Relaxed structures: Fm-3m Co2MnSi(110) on Fm-3m Pt(110)

1 cell of Co2MnSi(110) on 2 of Pt(110), with [1-10] along [001]; the film is strained by −0.1% and −0.1% in the plane and +0.1% along its normal. The learned potential PET-MAD placed the film on the substrate, for up to three pairs of terminations. DFT then relaxed up to 6 Å on each side of the interface, with the rest of the substrate held and the rest of the film rigid, and the same atoms of each slab alone.

The interface (12 Co, 6 Mn, 18 Pt and 6 Si atoms), relaxed in r2SCAN+rVV10:
42
Lattice="0 3.9354 0 -5.5655 0 0 0 0 35.84" pbc="T T F"
Pt -5.555 0.002 6.504
Pt -2.772 0.002 6.504
Pt -4.167 1.969 7.683
Pt -1.384 1.969 7.683
Pt -5.562 0.002 9.182
Pt -2.779 0.002 9.182
Pt -4.172 1.968 10.567
Pt -1.389 1.968 10.567
Pt -2.783 0 11.932
Pt 0 0 11.932
Pt -4.173 1.968 13.341
Pt -1.39 1.968 13.328
Pt -5.557 0.001 14.724
Pt -2.784 0.001 14.723
Pt -1.386 1.969 16.102
Pt -4.169 1.969 16.159
Pt -2.749 0.002 17.48
Pt -0.021 0.002 17.48
Co -2.756 1.971 19.41
Co -0.011 1.971 19.41
Mn -4.166 0.003 19.523
Si -1.384 0.003 19.513
Co -5.559 0.003 21.44
Co -2.773 0.003 21.44
Si -4.166 1.971 21.36
Mn -1.383 1.971 21.373
Mn -4.166 0.005 23.387
Si -1.383 0.005 23.393
Co -5.556 1.972 23.364
Co -2.776 1.972 23.364
Co -5.557 0.007 25.346
Co -2.774 0.007 25.346
Si -4.166 1.975 25.346
Mn -1.383 1.975 25.346
Mn -4.166 0.007 27.319
Si -1.383 0.007 27.319
Co -5.557 1.975 27.319
Co -2.774 1.975 27.319
Co -5.557 0.007 29.292
Co -2.774 0.007 29.292
Si -4.166 1.975 29.292
Mn -1.383 1.975 29.292

The strained slab of Fm-3m Co2MnSi(110) alone (12 Co, 6 Mn and 6 Si atoms), relaxed in r2SCAN+rVV10:
24
Lattice="0 3.9354 0 -5.5655 0 0 0 0 23.04" pbc="T T F"
Mn -4.157 3.928 6.523
Co -2.689 1.96 6.61
Co -0.06 1.96 6.61
Si -1.374 3.928 6.684
Si -4.157 1.96 8.522
Mn -1.374 1.96 8.581
Co -5.53 3.928 8.578
Co -2.783 3.928 8.578
Co -5.544 1.96 10.536
Co -2.77 1.96 10.536
Mn -4.157 3.928 10.545
Si -1.374 3.928 10.532
Si -4.157 1.96 12.507
Mn -1.374 1.96 12.507
Co -5.548 3.928 12.507
Co -2.765 3.928 12.507
Co -5.548 1.96 14.48
Co -2.765 1.96 14.48
Mn -4.157 3.928 14.48
Si -1.374 3.928 14.48
Si -4.157 1.96 16.453
Mn -1.374 1.96 16.453
Co -5.548 3.928 16.453
Co -2.765 3.928 16.453
